Relaxed surfaces of Hf2Pd3Ni3 (P3m1)

Miller indices refer to the conventional cell with roughly a = 5.5 Å, c = 8.9 Å. A slab's termination, or an adsorbate's site, needn't be the most stable one. Unless it was free, the lattice is the bulk crystal's, which may come from another functional.

A (0001) slab with H added as an adsorbate (HHf12Ni18Pd18), relaxed in RPBE with the first 24 atoms held:
49
Lattice="0 9.6422 0 -8.3504 4.8211 0 0 0 21.5951" pbc="T T F"
Pd -1.391 0.803 6.291
Pd -2.783 3.215 6.291
Pd -6.96 5.624 6.291
Pd -4.174 5.624 6.291
Pd -1.393 5.624 6.291
Pd -5.567 8.037 6.291
Pd 0 8.037 6.291
Pd -6.957 10.445 6.291
Pd -4.176 10.445 6.291
Hf -5.567 3.214 6.365
Hf 0 3.214 6.365
Hf -2.783 8.035 6.365
Ni -4.212 2.432 8.482
Ni -1.355 2.432 8.482
Ni -5.567 4.779 8.482
Ni 0 4.779 8.482
Ni -6.995 7.253 8.482
Ni -4.138 7.253 8.482
Ni -1.428 7.253 8.482
Ni -2.783 9.6 8.482
Ni -6.922 12.074 8.482
Hf 0 0 8.557
Hf -2.783 4.821 8.557
Hf -5.567 9.642 8.557
Ni -6.851 3.963 10.584
Ni -4.283 3.963 10.584
Ni -1.28 3.953 10.576
Hf -5.567 6.428 10.641
Ni -8.344 6.548 10.584
Ni -2.79 6.548 10.584
Ni -7.06 8.773 10.584
Ni -4.074 8.773 10.584
Ni -1.504 8.774 10.576
Ni -5.567 11.378 10.576
Hf -2.783 1.607 10.652
Hf 0 6.428 10.652
Hf -2.758 4.807 12.525
Hf -0.025 9.628 12.525
Hf -5.567 9.671 12.525
Pd -4.166 2.416 12.87
Pd -1.392 2.4 12.87
Pd -5.567 4.819 12.899
Pd -6.961 7.233 12.899
Pd -4.173 7.233 12.899
Pd -1.392 7.221 12.87
Pd -8.341 9.647 12.87
Pd -2.793 9.647 12.87
Pd -6.968 12.058 12.87
H -5.567 6.428 13.844

A (0001) slab with H added as an adsorbate (HHf12Ni18Pd18), relaxed in RPBE with the first 24 atoms held:
49
Lattice="0 9.6422 0 -8.3504 4.8211 0 0 0 21.5951" pbc="T T F"
Pd -4.167 2.406 6.264
Pd -1.4 2.406 6.264
Pd -5.567 4.83 6.264
Pd 0 4.83 6.264
Pd -6.951 7.227 6.264
Pd -4.183 7.227 6.264
Pd -1.384 7.227 6.264
Pd -2.783 9.652 6.264
Pd -6.967 12.048 6.264
Hf 0 0 6.531
Hf -2.783 4.821 6.531
Hf -5.567 9.642 6.531
Hf -2.783 1.607 8.545
Ni 0 1.719 8.496
Ni -6.862 3.962 8.496
Ni -4.272 3.962 8.496
Ni -1.295 3.962 8.496
Hf -5.567 6.428 8.545
Hf 0 6.428 8.545
Ni -2.783 6.54 8.496
Ni -7.056 8.783 8.496
Ni -4.078 8.783 8.496
Ni -1.489 8.783 8.496
Ni -5.567 11.361 8.496
Hf 0 0 10.555
Ni -4.212 2.442 10.631
Ni -1.355 2.442 10.631
Ni -5.558 4.774 10.631
Hf -2.783 4.821 10.556
Ni -0.008 4.774 10.631
Ni -4.13 7.248 10.631
Ni -1.437 7.248 10.631
Ni -7.007 7.259 10.62
Hf -5.567 9.642 10.555
Ni -2.783 9.587 10.62
Ni -6.91 12.081 10.62
Hf -8.327 8.022 12.729
Hf -2.783 8.062 12.729
Hf -5.59 12.843 12.729
Pd -1.387 0.807 12.817
Pd -6.958 5.619 12.817
Pd -5.561 8.037 12.817
Pd -0.006 8.037 12.817
Pd -6.96 10.44 12.817
Pd -4.18 10.449 12.817
Pd -2.783 3.216 12.863
Pd -4.173 5.624 12.863
Pd -1.394 5.624 12.863
H -2.783 4.821 13.815

A (0001) slab with CO added as an adsorbate (CHf12Ni18OPd18), relaxed in RPBE with the first 24 atoms held:
50
Lattice="0 9.6422 0 -8.3504 4.8211 0 0 0 21.5951" pbc="T T F"
Pd -1.391 0.803 6.291
Pd -2.783 3.215 6.291
Pd -6.96 5.624 6.291
Pd -4.174 5.624 6.291
Pd -1.393 5.624 6.291
Pd -5.567 8.037 6.291
Pd 0 8.037 6.291
Pd -6.957 10.445 6.291
Pd -4.176 10.445 6.291
Hf -5.567 3.214 6.365
Hf 0 3.214 6.365
Hf -2.783 8.035 6.365
Ni -4.212 2.432 8.482
Ni -1.355 2.432 8.482
Ni -5.567 4.779 8.482
Ni 0 4.779 8.482
Ni -6.995 7.253 8.482
Ni -4.138 7.253 8.482
Ni -1.428 7.253 8.482
Ni -2.783 9.6 8.482
Ni -6.922 12.074 8.482
Hf 0 0 8.557
Hf -2.783 4.821 8.557
Hf -5.567 9.642 8.557
Hf -2.783 1.607 10.615
Ni -0.018 1.728 10.592
Ni -6.829 3.943 10.574
Ni -4.27 3.942 10.592
Ni -1.297 3.942 10.592
Hf -5.566 6.429 10.644
Hf 0 6.429 10.644
Ni -2.783 6.578 10.574
Ni -7.088 8.765 10.574
Ni -4.062 8.795 10.591
Ni -1.505 8.795 10.592
Ni -5.548 11.369 10.591
Hf -8.291 4.788 12.506
Hf -2.783 4.89 12.506
Hf -5.625 9.609 12.504
Pd -4.172 2.41 12.934
Pd -1.394 2.41 12.935
Pd -5.543 4.824 12.871
Pd -0.023 4.823 12.87
Pd -6.969 7.211 12.871
Pd -4.187 7.253 12.871
Pd -1.379 7.253 12.87
Pd -2.783 9.648 12.935
Pd -6.947 12.032 12.871
C -2.781 1.608 14.33
O -2.783 11.247 15.515

A (0001) slab with CO added as an adsorbate (CHf12Ni18OPd18), relaxed in RPBE with the first 24 atoms held:
50
Lattice="0 9.6422 0 -8.3504 4.8211 0 0 0 21.5951" pbc="T T F"
Pd -4.167 2.406 6.264
Pd -1.4 2.406 6.264
Pd -5.567 4.83 6.264
Pd 0 4.83 6.264
Pd -6.951 7.227 6.264
Pd -4.183 7.227 6.264
Pd -1.384 7.227 6.264
Pd -2.783 9.652 6.264
Pd -6.967 12.048 6.264
Hf 0 0 6.531
Hf -2.783 4.821 6.531
Hf -5.567 9.642 6.531
Hf -2.783 1.607 8.545
Ni 0 1.719 8.496
Ni -6.862 3.962 8.496
Ni -4.272 3.962 8.496
Ni -1.295 3.962 8.496
Hf -5.567 6.428 8.545
Hf 0 6.428 8.545
Ni -2.783 6.54 8.496
Ni -7.056 8.783 8.496
Ni -4.078 8.783 8.496
Ni -1.489 8.783 8.496
Ni -5.567 11.361 8.496
Hf 0 0 10.541
Ni -4.223 2.438 10.619
Ni -1.34 2.415 10.636
Ni -5.588 4.774 10.636
Hf -2.783 4.822 10.558
Ni 0 4.766 10.619
Ni -7.01 7.236 10.636
Ni -4.128 7.259 10.619
Ni -1.421 7.274 10.636
Hf -5.567 9.642 10.558
Ni -2.762 9.595 10.636
Ni -6.929 12.095 10.636
Hf -5.511 3.182 12.719
Hf 0.001 3.279 12.719
Hf -2.839 8.003 12.718
Pd -2.765 3.214 12.825
Pd -4.184 5.609 12.825
Pd -1.4 5.641 12.826
Pd -5.584 8.035 12.826
Pd -4.166 10.43 12.826
Pd -6.95 10.462 12.825
Pd -1.386 0.801 12.898
Pd -6.963 5.622 12.9
Pd 0 8.042 12.9
C -8.348 4.819 14.315
O 0 9.64 15.501

A (0001) slab with CO added as an adsorbate (CHf12Ni18OPd18), relaxed in RPBE with the first 24 atoms held:
50
Lattice="0 9.6422 0 -8.3504 4.8211 0 0 0 21.5951" pbc="T T F"
Pd -1.391 0.803 6.291
Pd -2.783 3.215 6.291
Pd -6.96 5.624 6.291
Pd -4.174 5.624 6.291
Pd -1.393 5.624 6.291
Pd -5.567 8.037 6.291
Pd 0 8.037 6.291
Pd -6.957 10.445 6.291
Pd -4.176 10.445 6.291
Hf -5.567 3.214 6.365
Hf 0 3.214 6.365
Hf -2.783 8.035 6.365
Ni -4.212 2.432 8.482
Ni -1.355 2.432 8.482
Ni -5.567 4.779 8.482
Ni 0 4.779 8.482
Ni -6.995 7.253 8.482
Ni -4.138 7.253 8.482
Ni -1.428 7.253 8.482
Ni -2.783 9.6 8.482
Ni -6.922 12.074 8.482
Hf 0 0 8.557
Hf -2.783 4.821 8.557
Hf -5.567 9.642 8.557
Hf -2.777 1.603 10.64
Ni 0 1.733 10.574
Ni -6.85 3.955 10.574
Ni -4.279 3.957 10.575
Ni -1.287 3.957 10.575
Hf -5.573 6.425 10.64
Hf 0 6.435 10.64
Ni -2.784 6.549 10.575
Ni -7.063 8.778 10.575
Ni -4.071 8.778 10.575
Ni -1.501 8.776 10.574
Ni -5.567 11.37 10.575
Hf -2.783 4.821 12.536
Hf -5.567 9.642 12.536
Hf 0 0 12.598
Pd -1.399 2.422 12.849
Pd -5.553 4.821 12.849
Pd -6.952 7.244 12.849
Pd -1.398 7.22 12.849
Pd -2.797 9.642 12.849
Pd -6.952 12.041 12.849
Pd -4.173 2.409 12.853
Pd 0 4.824 12.853
Pd -4.178 7.23 12.853
C 0 0 14.928
O 0 0 16.081
